Relaxed surfaces of PaBOs3 (P-6m2)

Miller indices refer to the conventional cell with roughly a = 5.4 Å, c = 3.0 Å. A slab's termination, or an adsorbate's site, needn't be the most stable one. Unless it was free, the lattice is the bulk crystal's, which may come from another functional.

A (10-11) slab (6 B, 18 Os and 6 Pa atoms), relaxed in r2SCAN with the first 10 atoms held:
30
Lattice="5.3545 0 0 2.6773 5.5464 0 0 0 29.4587" pbc="T T F"
Pa 5.355 3.339 12.838
Os 1.286 0.54 12.855
Os 4.069 0.54 12.855
B 2.677 2.046 13.686
Os 2.677 4.225 14.077
Os 1.286 2.209 15.399
Os 4.069 2.209 15.399
Pa 5.355 5.008 15.382
B 2.677 3.716 16.23
Os 5.355 0.348 16.621
Pa 2.677 5.103 7.738
Os 4.089 2.929 8.015
Os 6.62 2.929 8.015
B 5.355 4.613 8.497
Os 2.677 1.071 8.998
Pa 5.355 1.571 10.339
Os 3.996 4.474 10.307
Os 6.713 4.474 10.307
B 2.677 0.436 11.146
Os 2.677 2.606 11.567
Os 4.067 3.826 17.958
Os 6.643 3.826 17.958
Pa 2.677 1.18 18.076
B 2.677 5.383 18.672
Os 5.355 1.975 19.221
Os 4.083 5.295 20.338
Os 6.626 5.295 20.338
Pa 2.677 2.982 20.946
B 5.355 1.05 21.28
Os 5.355 3.171 21.364

A (11-20) slab (6 B, 18 Os and 6 Pa atoms), relaxed in r2SCAN:
30
Lattice="3.0429 0 0 0 9.2743 0 0 0 31.4575" pbc="T T F"
Os 2.938 2.508 8.244
Os 1.416 4.559 9.017
B 2.938 6.023 9.207
Pa 2.938 0.013 9.272
Os 1.416 7.048 10.172
Os 1.416 2.278 10.32
Pa 2.938 4.611 11.703
B 2.938 1.493 11.819
Os 1.416 9.191 11.845
Os 1.416 6.864 12.835
Os 1.416 2.399 13.077
B 2.938 6.196 14.289
Pa 2.938 0.026 14.411
Os 1.416 4.565 14.402
Os 1.416 2.376 15.732
Os 1.416 7.013 15.684
Pa 2.938 4.663 17.005
Os 1.416 9.203 17.013
B 2.938 1.558 17.126
Os 1.416 7.036 18.338
Os 1.416 2.226 18.58
Os 1.416 4.554 19.57
B 2.938 6.131 19.597
Pa 2.938 9.248 19.713
Os 1.416 6.915 21.096
Os 1.416 2.411 21.244
Pa 2.938 4.65 22.144
B 2.938 1.386 22.208
Os 1.416 9.196 22.399
Os 2.938 7.145 23.172

A (11-22) slab (8 B, 24 Os and 8 Pa atoms), relaxed in r2SCAN with the first 18 atoms held:
40
Lattice="6.1588 0 0 0 9.2743 0 0 0 26.0297" pbc="T T F"
B 3.831 1.546 11.031
Os 0.752 4.576 11.031
Pa 3.831 4.637 11.031
Os 5.793 2.349 11.666
Os 5.7 6.986 11.718
Pa 1.503 0 12.353
B 1.503 6.183 12.353
Os 4.583 9.213 12.353
Os 3.373 2.349 13.041
Os 3.465 6.986 12.989
B 5.334 1.546 13.676
Os 2.255 4.576 13.676
Pa 5.334 4.637 13.676
Os 1.137 2.349 14.311
Os 1.045 6.986 14.364
Pa 3.007 0 14.999
B 3.007 6.183 14.999
Os 6.086 9.213 14.999
Os 0.327 2.078 8.268
Pa 1.917 4.189 8.335
B 2.316 1.374 8.464
Os 5.528 4.678 8.604
Os 4.073 2.589 9.077
Pa 6.039 9.073 9.211
Os 4.496 6.94 9.317
B 0.339 6.284 9.685
Os 3.175 9.225 9.724
Os 2.132 7.019 10.392
Os 1.806 2.177 10.53
Os 5.032 6.814 15.499
Os 4.706 2.382 15.638
B 0.341 1.647 16.345
Os 3.663 4.588 16.305
Os 2.342 2.303 16.713
Pa 0.799 4.436 16.819
Os 2.765 7.226 16.953
Os 1.309 0.041 17.425
B 4.522 6.011 17.565
Pa 4.921 8.826 17.695
Os 0.352 6.715 17.762

A (10-12) slab (8 B, 24 Os and 8 Pa atoms), relaxed in r2SCAN with the first 15 atoms held:
40
Lattice="5.3545 0 0 0 9.7608 0 0 0 26.8145" pbc="T T F"
Os 2.677 0.533 11.335
Pa 2.677 5.355 11.354
B 0 3.886 11.836
Os 1.286 8.003 12.087
Os 4.069 8.003 12.087
Pa 0 0.949 12.8
Os 0 5.887 12.781
B 2.677 9.241 13.282
Os 1.392 3.597 13.532
Os 3.963 3.597 13.532
Os 2.677 1.481 14.227
Pa 2.677 6.303 14.246
B 0 4.835 14.728
Os 1.286 8.952 14.978
Os 4.069 8.952 14.978
Os 1.312 1.942 8.107
Os 4.043 1.942 8.107
Pa 2.677 4.153 8.297
Os 2.677 9.588 8.841
B 0 3.363 8.993
Os 1.418 7.053 9.122
Os 3.936 7.053 9.122
Pa 0 9.482 9.579
Os 0 5.177 9.951
B 2.677 8.186 10.491
Os 1.368 2.703 10.659
Os 3.987 2.703 10.659
Pa 0 1.898 15.61
Os 0 6.861 15.751
B 2.677 0.429 16.126
Os 1.401 4.514 16.421
Os 3.953 4.514 16.421
Os 2.677 2.409 17.087
Pa 2.677 7.316 17.574
B 0 5.493 17.675
Os 1.281 0.096 17.795
Os 4.074 0.096 17.795
Os 0 7.565 18.105
Pa 0 2.636 18.483
B 2.677 1.28 18.818
